Relaxed structures from a DFT study of Sn on Zn's site in ZnS (F-43m)

They can include metastable forms and reference structures, such as a clean host or a free molecule. Learned potentials proposed many of the starting structures, and made any amorphous part.

The perfect supercell (256 S and 256 Zn atoms), relaxed in HSE06:
512
Lattice="0 21.5605 0 -21.5605 0 0 0 0 21.5605" pbc="T T T"
Zn -16.17 0 0
Zn -10.78 0 0
Zn -5.39 0 0
Zn 0 0 0
Zn -18.865 2.695 0
Zn -13.475 2.695 0
Zn -8.085 2.695 0
Zn -2.695 2.695 0
Zn -16.17 5.39 0
Zn -10.78 5.39 0
Zn -5.39 5.39 0
Zn 0 5.39 0
Zn -18.865 8.085 0
Zn -13.475 8.085 0
Zn -8.085 8.085 0
Zn -2.695 8.085 0
Zn -16.17 10.78 0
Zn -10.78 10.78 0
Zn -5.39 10.78 0
Zn 0 10.78 0
Zn -18.865 13.475 0
Zn -13.475 13.475 0
Zn -8.085 13.475 0
Zn -2.695 13.475 0
Zn -16.17 16.17 0
Zn -10.78 16.17 0
Zn -5.39 16.17 0
Zn 0 16.17 0
Zn -18.865 18.865 0
Zn -13.475 18.865 0
Zn -8.085 18.865 0
Zn -2.695 18.865 0
S -20.213 1.348 1.348
S -14.823 1.348 1.348
S -9.433 1.348 1.348
S -4.043 1.348 1.348
S -17.518 4.043 1.348
S -12.128 4.043 1.348
S -6.738 4.043 1.348
S -1.348 4.043 1.348
S -20.213 6.738 1.348
S -14.823 6.738 1.348
S -9.433 6.738 1.348
S -4.043 6.738 1.348
S -17.518 9.433 1.348
S -12.128 9.433 1.348
S -6.738 9.433 1.348
S -1.348 9.433 1.348
S -20.213 12.128 1.348
S -14.823 12.128 1.348
S -9.433 12.128 1.348
S -4.043 12.128 1.348
S -17.518 14.823 1.348
S -12.128 14.823 1.348
S -6.738 14.823 1.348
S -1.348 14.823 1.348
S -20.213 17.518 1.348
S -14.823 17.518 1.348
S -9.433 17.518 1.348
S -4.043 17.518 1.348
S -17.518 20.213 1.348
S -12.128 20.213 1.348
S -6.738 20.213 1.348
S -1.348 20.213 1.348
Zn -18.865 0 2.695
Zn -13.475 0 2.695
Zn -8.085 0 2.695
Zn -2.695 0 2.695
Zn -16.17 2.695 2.695
Zn -10.78 2.695 2.695
Zn -5.39 2.695 2.695
Zn 0 2.695 2.695
Zn -18.865 5.39 2.695
Zn -13.475 5.39 2.695
Zn -8.085 5.39 2.695
Zn -2.695 5.39 2.695
Zn -16.17 8.085 2.695
Zn -10.78 8.085 2.695
Zn -5.39 8.085 2.695
Zn 0 8.085 2.695
Zn -18.865 10.78 2.695
Zn -13.475 10.78 2.695
Zn -8.085 10.78 2.695
Zn -2.695 10.78 2.695
Zn -16.17 13.475 2.695
Zn -10.78 13.475 2.695
Zn -5.39 13.475 2.695
Zn 0 13.475 2.695
Zn -18.865 16.17 2.695
Zn -13.475 16.17 2.695
Zn -8.085 16.17 2.695
Zn -2.695 16.17 2.695
Zn -16.17 18.865 2.695
Zn -10.78 18.865 2.695
Zn -5.39 18.865 2.695
Zn 0 18.865 2.695
S -17.518 1.348 4.043
S -12.128 1.348 4.043
S -6.738 1.348 4.043
S -1.348 1.348 4.043
S -20.213 4.043 4.043
S -14.823 4.043 4.043
S -9.433 4.043 4.043
S -4.043 4.043 4.043
S -17.518 6.738 4.043
S -12.128 6.738 4.043
S -6.738 6.738 4.043
S -1.348 6.738 4.043
S -20.213 9.433 4.043
S -14.823 9.433 4.043
S -9.433 9.433 4.043
S -4.043 9.433 4.043
S -17.518 12.128 4.043
S -12.128 12.128 4.043
S -6.738 12.128 4.043
S -1.348 12.128 4.043
S -20.213 14.823 4.043
S -14.823 14.823 4.043
S -9.433 14.823 4.043
S -4.043 14.823 4.043
S -17.518 17.518 4.043
S -12.128 17.518 4.043
S -6.738 17.518 4.043
S -1.348 17.518 4.043
S -20.213 20.213 4.043
S -14.823 20.213 4.043
S -9.433 20.213 4.043
S -4.043 20.213 4.043
Zn -16.17 0 5.39
Zn -10.78 0 5.39
Zn -5.39 0 5.39
Zn 0 0 5.39
Zn -18.865 2.695 5.39
Zn -13.475 2.695 5.39
Zn -8.085 2.695 5.39
Zn -2.695 2.695 5.39
Zn -16.17 5.39 5.39
Zn -10.78 5.39 5.39
Zn -5.39 5.39 5.39
Zn 0 5.39 5.39
Zn -18.865 8.085 5.39
Zn -13.475 8.085 5.39
Zn -8.085 8.085 5.39
Zn -2.695 8.085 5.39
Zn -16.17 10.78 5.39
Zn -10.78 10.78 5.39
Zn -5.39 10.78 5.39
Zn 0 10.78 5.39
Zn -18.865 13.475 5.39
Zn -13.475 13.475 5.39
Zn -8.085 13.475 5.39
Zn -2.695 13.475 5.39
Zn -16.17 16.17 5.39
Zn -10.78 16.17 5.39
Zn -5.39 16.17 5.39
Zn 0 16.17 5.39
Zn -18.865 18.865 5.39
Zn -13.475 18.865 5.39
Zn -8.085 18.865 5.39
Zn -2.695 18.865 5.39
S -20.213 1.348 6.738
S -14.823 1.348 6.738
S -9.433 1.348 6.738
S -4.043 1.348 6.738
S -17.518 4.043 6.738
S -12.128 4.043 6.738
S -6.738 4.043 6.738
S -1.348 4.043 6.738
S -20.213 6.738 6.738
S -14.823 6.738 6.738
S -9.433 6.738 6.738
S -4.043 6.738 6.738
S -17.518 9.433 6.738
S -12.128 9.433 6.738
S -6.738 9.433 6.738
S -1.348 9.433 6.738
S -20.213 12.128 6.738
S -14.823 12.128 6.738
S -9.433 12.128 6.738
S -4.043 12.128 6.738
S -17.518 14.823 6.738
S -12.128 14.823 6.738
S -6.738 14.823 6.738
S -1.348 14.823 6.738
S -20.213 17.518 6.738
S -14.823 17.518 6.738
S -9.433 17.518 6.738
S -4.043 17.518 6.738
S -17.518 20.213 6.738
S -12.128 20.213 6.738
S -6.738 20.213 6.738
S -1.348 20.213 6.738
Zn -18.865 0 8.085
Zn -13.475 0 8.085
Zn -8.085 0 8.085
Zn -2.695 0 8.085
Zn -16.17 2.695 8.085
Zn -10.78 2.695 8.085
Zn -5.39 2.695 8.085
Zn 0 2.695 8.085
Zn -18.865 5.39 8.085
Zn -13.475 5.39 8.085
Zn -8.085 5.39 8.085
Zn -2.695 5.39 8.085
Zn -16.17 8.085 8.085
Zn -10.78 8.085 8.085
Zn -5.39 8.085 8.085
Zn 0 8.085 8.085
Zn -18.865 10.78 8.085
Zn -13.475 10.78 8.085
Zn -8.085 10.78 8.085
Zn -2.695 10.78 8.085
Zn -16.17 13.475 8.085
Zn -10.78 13.475 8.085
Zn -5.39 13.475 8.085
Zn 0 13.475 8.085
Zn -18.865 16.17 8.085
Zn -13.475 16.17 8.085
Zn -8.085 16.17 8.085
Zn -2.695 16.17 8.085
Zn -16.17 18.865 8.085
Zn -10.78 18.865 8.085
Zn -5.39 18.865 8.085
Zn 0 18.865 8.085
S -17.518 1.348 9.433
S -12.128 1.348 9.433
S -6.738 1.348 9.433
S -1.348 1.348 9.433
S -20.213 4.043 9.433
S -14.823 4.043 9.433
S -9.433 4.043 9.433
S -4.043 4.043 9.433
S -17.518 6.738 9.433
S -12.128 6.738 9.433
S -6.738 6.738 9.433
S -1.348 6.738 9.433
S -20.213 9.433 9.433
S -14.823 9.433 9.433
S -9.433 9.433 9.433
S -4.043 9.433 9.433
S -17.518 12.128 9.433
S -12.128 12.128 9.433
S -6.738 12.128 9.433
S -1.348 12.128 9.433
S -20.213 14.823 9.433
S -14.823 14.823 9.433
S -9.433 14.823 9.433
S -4.043 14.823 9.433
S -17.518 17.518 9.433
S -12.128 17.518 9.433
S -6.738 17.518 9.433
S -1.348 17.518 9.433
S -20.213 20.213 9.433
S -14.823 20.213 9.433
S -9.433 20.213 9.433
S -4.043 20.213 9.433
Zn -16.17 0 10.78
Zn -10.78 0 10.78
Zn -5.39 0 10.78
Zn 0 0 10.78
Zn -18.865 2.695 10.78
Zn -13.475 2.695 10.78
Zn -8.085 2.695 10.78
Zn -2.695 2.695 10.78
Zn -16.17 5.39 10.78
Zn -10.78 5.39 10.78
Zn -5.39 5.39 10.78
Zn 0 5.39 10.78
Zn -18.865 8.085 10.78
Zn -13.475 8.085 10.78
Zn -8.085 8.085 10.78
Zn -2.695 8.085 10.78
Zn -16.17 10.78 10.78
Zn -10.78 10.78 10.78
Zn -5.39 10.78 10.78
Zn 0 10.78 10.78
Zn -18.865 13.475 10.78
Zn -13.475 13.475 10.78
Zn -8.085 13.475 10.78
Zn -2.695 13.475 10.78
Zn -16.17 16.17 10.78
Zn -10.78 16.17 10.78
Zn -5.39 16.17 10.78
Zn 0 16.17 10.78
Zn -18.865 18.865 10.78
Zn -13.475 18.865 10.78
Zn -8.085 18.865 10.78
Zn -2.695 18.865 10.78
S -20.213 1.348 12.128
S -14.823 1.348 12.128
S -9.433 1.348 12.128
S -4.043 1.348 12.128
S -17.518 4.043 12.128
S -12.128 4.043 12.128
S -6.738 4.043 12.128
S -1.348 4.043 12.128
S -20.213 6.738 12.128
S -14.823 6.738 12.128
S -9.433 6.738 12.128
S -4.043 6.738 12.128
S -17.518 9.433 12.128
S -12.128 9.433 12.128
S -6.738 9.433 12.128
S -1.348 9.433 12.128
S -20.213 12.128 12.128
S -14.823 12.128 12.128
S -9.433 12.128 12.128
S -4.043 12.128 12.128
S -17.518 14.823 12.128
S -12.128 14.823 12.128
S -6.738 14.823 12.128
S -1.348 14.823 12.128
S -20.213 17.518 12.128
S -14.823 17.518 12.128
S -9.433 17.518 12.128
S -4.043 17.518 12.128
S -17.518 20.213 12.128
S -12.128 20.213 12.128
S -6.738 20.213 12.128
S -1.348 20.213 12.128
Zn -18.865 0 13.475
Zn -13.475 0 13.475
Zn -8.085 0 13.475
Zn -2.695 0 13.475
Zn -16.17 2.695 13.475
Zn -10.78 2.695 13.475
Zn -5.39 2.695 13.475
Zn 0 2.695 13.475
Zn -18.865 5.39 13.475
Zn -13.475 5.39 13.475
Zn -8.085 5.39 13.475
Zn -2.695 5.39 13.475
Zn -16.17 8.085 13.475
Zn -10.78 8.085 13.475
Zn -5.39 8.085 13.475
Zn 0 8.085 13.475
Zn -18.865 10.78 13.475
Zn -13.475 10.78 13.475
Zn -8.085 10.78 13.475
Zn -2.695 10.78 13.475
Zn -16.17 13.475 13.475
Zn -10.78 13.475 13.475
Zn -5.39 13.475 13.475
Zn 0 13.475 13.475
Zn -18.865 16.17 13.475
Zn -13.475 16.17 13.475
Zn -8.085 16.17 13.475
Zn -2.695 16.17 13.475
Zn -16.17 18.865 13.475
Zn -10.78 18.865 13.475
Zn -5.39 18.865 13.475
Zn 0 18.865 13.475
S -17.518 1.348 14.823
S -12.128 1.348 14.823
S -6.738 1.348 14.823
S -1.348 1.348 14.823
S -20.213 4.043 14.823
S -14.823 4.043 14.823
S -9.433 4.043 14.823
S -4.043 4.043 14.823
S -17.518 6.738 14.823
S -12.128 6.738 14.823
S -6.738 6.738 14.823
S -1.348 6.738 14.823
S -20.213 9.433 14.823
S -14.823 9.433 14.823
S -9.433 9.433 14.823
S -4.043 9.433 14.823
S -17.518 12.128 14.823
S -12.128 12.128 14.823
S -6.738 12.128 14.823
S -1.348 12.128 14.823
S -20.213 14.823 14.823
S -14.823 14.823 14.823
S -9.433 14.823 14.823
S -4.043 14.823 14.823
S -17.518 17.518 14.823
S -12.128 17.518 14.823
S -6.738 17.518 14.823
S -1.348 17.518 14.823
S -20.213 20.213 14.823
S -14.823 20.213 14.823
S -9.433 20.213 14.823
S -4.043 20.213 14.823
Zn -16.17 0 16.17
Zn -10.78 0 16.17
Zn -5.39 0 16.17
Zn 0 0 16.17
Zn -18.865 2.695 16.17
Zn -13.475 2.695 16.17
Zn -8.085 2.695 16.17
Zn -2.695 2.695 16.17
Zn -16.17 5.39 16.17
Zn -10.78 5.39 16.17
Zn -5.39 5.39 16.17
Zn 0 5.39 16.17
Zn -18.865 8.085 16.17
Zn -13.475 8.085 16.17
Zn -8.085 8.085 16.17
Zn -2.695 8.085 16.17
Zn -16.17 10.78 16.17
Zn -10.78 10.78 16.17
Zn -5.39 10.78 16.17
Zn 0 10.78 16.17
Zn -18.865 13.475 16.17
Zn -13.475 13.475 16.17
Zn -8.085 13.475 16.17
Zn -2.695 13.475 16.17
Zn -16.17 16.17 16.17
Zn -10.78 16.17 16.17
Zn -5.39 16.17 16.17
Zn 0 16.17 16.17
Zn -18.865 18.865 16.17
Zn -13.475 18.865 16.17
Zn -8.085 18.865 16.17
Zn -2.695 18.865 16.17
S -20.213 1.348 17.518
S -14.823 1.348 17.518
S -9.433 1.348 17.518
S -4.043 1.348 17.518
S -17.518 4.043 17.518
S -12.128 4.043 17.518
S -6.738 4.043 17.518
S -1.348 4.043 17.518
S -20.213 6.738 17.518
S -14.823 6.738 17.518
S -9.433 6.738 17.518
S -4.043 6.738 17.518
S -17.518 9.433 17.518
S -12.128 9.433 17.518
S -6.738 9.433 17.518
S -1.348 9.433 17.518
S -20.213 12.128 17.518
S -14.823 12.128 17.518
S -9.433 12.128 17.518
S -4.043 12.128 17.518
S -17.518 14.823 17.518
S -12.128 14.823 17.518
S -6.738 14.823 17.518
S -1.348 14.823 17.518
S -20.213 17.518 17.518
S -14.823 17.518 17.518
S -9.433 17.518 17.518
S -4.043 17.518 17.518
S -17.518 20.213 17.518
S -12.128 20.213 17.518
S -6.738 20.213 17.518
S -1.348 20.213 17.518
Zn -18.865 0 18.865
Zn -13.475 0 18.865
Zn -8.085 0 18.865
Zn -2.695 0 18.865
Zn -16.17 2.695 18.865
Zn -10.78 2.695 18.865
Zn -5.39 2.695 18.865
Zn 0 2.695 18.865
Zn -18.865 5.39 18.865
Zn -13.475 5.39 18.865
Zn -8.085 5.39 18.865
Zn -2.695 5.39 18.865
Zn -16.17 8.085 18.865
Zn -10.78 8.085 18.865
Zn -5.39 8.085 18.865
Zn 0 8.085 18.865
Zn -18.865 10.78 18.865
Zn -13.475 10.78 18.865
Zn -8.085 10.78 18.865
Zn -2.695 10.78 18.865
Zn -16.17 13.475 18.865
Zn -10.78 13.475 18.865
Zn -5.39 13.475 18.865
Zn 0 13.475 18.865
Zn -18.865 16.17 18.865
Zn -13.475 16.17 18.865
Zn -8.085 16.17 18.865
Zn -2.695 16.17 18.865
Zn -16.17 18.865 18.865
Zn -10.78 18.865 18.865
Zn -5.39 18.865 18.865
Zn 0 18.865 18.865
S -17.518 1.348 20.213
S -12.128 1.348 20.213
S -6.738 1.348 20.213
S -1.348 1.348 20.213
S -20.213 4.043 20.213
S -14.823 4.043 20.213
S -9.433 4.043 20.213
S -4.043 4.043 20.213
S -17.518 6.738 20.213
S -12.128 6.738 20.213
S -6.738 6.738 20.213
S -1.348 6.738 20.213
S -20.213 9.433 20.213
S -14.823 9.433 20.213
S -9.433 9.433 20.213
S -4.043 9.433 20.213
S -17.518 12.128 20.213
S -12.128 12.128 20.213
S -6.738 12.128 20.213
S -1.348 12.128 20.213
S -20.213 14.823 20.213
S -14.823 14.823 20.213
S -9.433 14.823 20.213
S -4.043 14.823 20.213
S -17.518 17.518 20.213
S -12.128 17.518 20.213
S -6.738 17.518 20.213
S -1.348 17.518 20.213
S -20.213 20.213 20.213
S -14.823 20.213 20.213
S -9.433 20.213 20.213
S -4.043 20.213 20.213

A periodic cell (108 S, 1 Sn and 107 Zn atoms, charge +1, net moment 1 μB), relaxed in HSE06:
216
Lattice="0 16.1704 0 -16.1704 0 0 0 0 16.1704" pbc="T T T"
Zn -2.765 2.769 0.029
Zn -5.409 5.413 0.002
Zn -10.758 10.762 0.002
Zn -13.401 13.406 0.029
S -9.429 1.351 1.346
S -4.048 1.351 1.346
S -6.738 4.048 1.346
S -1.347 4.053 1.347
S -14.82 6.742 1.346
S -4.043 6.743 1.346
S -12.123 9.432 1.346
S -1.346 9.433 1.346
S -14.819 12.122 1.347
S -9.428 12.128 1.346
S -12.118 14.824 1.347
S -6.737 14.824 1.346
S -12.098 4.073 1.357
S -9.423 6.747 1.35
S -6.742 9.429 1.35
S -4.067 12.103 1.357
S -14.695 1.475 1.472
S -1.468 14.702 1.468
Zn -8.083 0.002 2.697
Zn -10.762 2.703 2.699
Zn -5.402 2.707 2.703
Zn -13.467 5.409 2.699
Zn -8.082 5.397 2.698
Zn -2.703 5.407 2.703
Zn -16.168 8.087 2.697
Zn -10.774 8.089 2.698
Zn -5.392 8.087 2.698
Zn -13.463 10.768 2.703
Zn -8.084 10.779 2.698
Zn -2.699 10.766 2.698
Zn -10.764 13.468 2.703
Zn -5.404 13.472 2.698
Zn -2.763 0.034 2.763
Zn -0.029 2.769 2.765
Zn -16.137 13.407 2.763
Zn -13.401 16.142 2.765
S -6.738 1.35 4.043
S -1.347 1.351 4.048
S -4.041 4.045 4.041
S -9.426 4.05 4.045
S -12.121 6.745 4.045
S -6.735 6.74 4.043
S -1.346 6.743 4.043
S -14.82 9.432 4.043
S -9.43 9.435 4.043
S -4.045 9.431 4.045
S -12.125 12.13 4.041
S -6.74 12.125 4.045
S -14.819 14.824 4.048
S -9.428 14.825 4.043
S -12.097 1.362 4.068
S -14.809 4.073 4.068
S -1.357 12.103 4.067
S -4.067 14.814 4.067
Zn -16.168 0.002 5.405
Zn -5.408 0.007 5.408
Zn -13.467 2.703 5.404
Zn -8.082 2.702 5.392
Zn -2.703 2.707 5.402
Zn -10.774 5.397 5.392
Zn -5.391 5.395 5.391
Zn -0.002 5.413 5.408
Zn -13.468 8.088 5.392
Zn -8.083 8.088 5.39
Zn -2.698 8.087 5.392
Zn -16.164 10.763 5.408
Zn -10.775 10.78 5.391
Zn -5.392 10.779 5.392
Zn -13.463 13.468 5.402
Zn -8.084 13.473 5.392
Zn -2.699 13.472 5.404
Zn -10.758 16.168 5.408
S -14.82 1.351 6.737
S -9.424 1.355 6.742
S -4.043 1.35 6.738
S -6.735 4.048 6.735
S -1.346 4.048 6.738
S -12.121 4.05 6.74
S -14.815 6.747 6.742
S -9.429 6.742 6.737
S -4.043 6.74 6.735
S -12.123 9.435 6.735
S -6.737 9.434 6.737
S -1.35 9.429 6.742
S -14.82 12.127 6.738
S -9.43 12.128 6.735
S -4.045 12.125 6.74
S -12.123 14.825 6.738
S -6.742 14.82 6.742
S -1.346 14.824 6.737
Zn -13.469 0.002 8.083
Zn -8.083 0.002 8.083
Zn -2.697 0.002 8.083
Zn -16.168 2.702 8.083
Zn -10.774 2.702 8.084
Zn -5.392 2.702 8.082
Zn -13.468 5.397 8.084
Zn -8.083 5.395 8.083
Zn -2.698 5.397 8.082
Zn -16.168 8.088 8.083
Zn -10.776 8.088 8.083
Zn -5.391 8.088 8.083
Zn -13.468 10.778 8.082
Zn -8.083 10.78 8.083
Zn -2.698 10.779 8.084
Zn -16.168 13.474 8.083
Zn -10.774 13.473 8.082
Zn -5.392 13.473 8.084
S -12.123 1.351 9.428
S -6.742 1.355 9.423
S -1.346 1.351 9.428
S -14.82 4.048 9.428
S -9.431 4.048 9.43
S -4.045 4.05 9.425
S -12.123 6.74 9.43
S -6.737 6.742 9.429
S -1.35 6.747 9.423
S -14.815 9.428 9.423
S -9.429 9.434 9.429
S -4.043 9.435 9.43
S -12.121 12.125 9.425
S -6.735 12.128 9.43
S -1.346 12.127 9.427
S -14.82 14.824 9.428
S -9.423 14.82 9.423
S -4.043 14.825 9.427
Zn -16.168 0.002 10.762
Zn -10.758 0.007 10.758
Zn -13.464 2.707 10.764
Zn -8.084 2.702 10.774
Zn -2.699 2.703 10.761
Zn -16.164 5.413 10.758
Zn -10.775 5.395 10.775
Zn -5.392 5.397 10.774
Zn -13.468 8.086 10.774
Zn -8.083 8.088 10.775
Zn -2.698 8.089 10.774
Zn -10.774 10.779 10.774
Zn -5.391 10.78 10.775
Zn -0.002 10.762 10.758
Zn -13.467 13.472 10.761
Zn -8.082 13.473 10.774
Zn -2.703 13.468 10.764
Zn -5.409 16.168 10.757
S -14.819 1.351 12.118
S -9.428 1.351 12.123
S -4.069 1.362 12.097
S -12.125 4.045 12.125
S -6.74 4.05 12.12
S -1.357 4.073 12.097
S -14.82 6.743 12.123
S -9.431 6.74 12.123
S -4.045 6.745 12.12
S -12.121 9.43 12.12
S -6.735 9.435 12.123
S -1.346 9.432 12.123
S -14.809 12.102 12.097
S -9.426 12.125 12.12
S -4.041 12.13 12.125
S -12.098 14.813 12.098
S -6.738 14.825 12.123
S -1.347 14.824 12.118
Zn -13.402 0.032 13.402
Zn -16.138 2.768 13.402
Zn -0.029 13.406 13.401
Zn -2.765 16.142 13.401
Zn -8.083 0.002 13.469
Zn -10.764 2.707 13.463
Zn -5.404 2.703 13.467
Zn -13.464 5.406 13.463
Zn -8.084 5.397 13.468
Zn -2.699 5.409 13.467
Zn -16.168 8.088 13.469
Zn -10.774 8.086 13.468
Zn -5.392 8.089 13.468
Zn -13.467 10.766 13.467
Zn -8.082 10.778 13.468
Zn -2.703 10.768 13.463
Zn -10.762 13.472 13.467
Zn -5.402 13.468 13.463
S -1.473 1.476 14.695
S -14.695 14.699 14.695
S -12.118 1.351 14.819
S -6.737 1.351 14.819
S -9.428 4.048 14.82
S -14.819 4.052 14.819
S -4.069 4.073 14.808
S -12.123 6.743 14.82
S -6.742 6.747 14.815
S -1.346 6.742 14.819
S -14.819 9.433 14.819
S -9.424 9.428 14.815
S -4.043 9.432 14.82
S -12.097 12.102 14.808
S -6.738 12.127 14.82
S -1.347 12.122 14.819
S -9.429 14.824 14.819
S -4.048 14.824 14.819
Zn -13.402 2.768 16.138
Zn -2.763 13.407 16.137
Sn -16.167 0.004 16.166
Zn -10.762 0.002 16.168
Zn -5.405 0.002 16.168
Zn -8.083 2.702 16.168
Zn -16.168 5.409 16.168
Zn -10.758 5.413 16.164
Zn -13.469 8.087 16.168
Zn -8.083 8.088 16.168
Zn -2.697 8.087 16.168
Zn -16.168 10.766 16.168
Zn -5.408 10.763 16.164
Zn -8.083 13.474 16.168
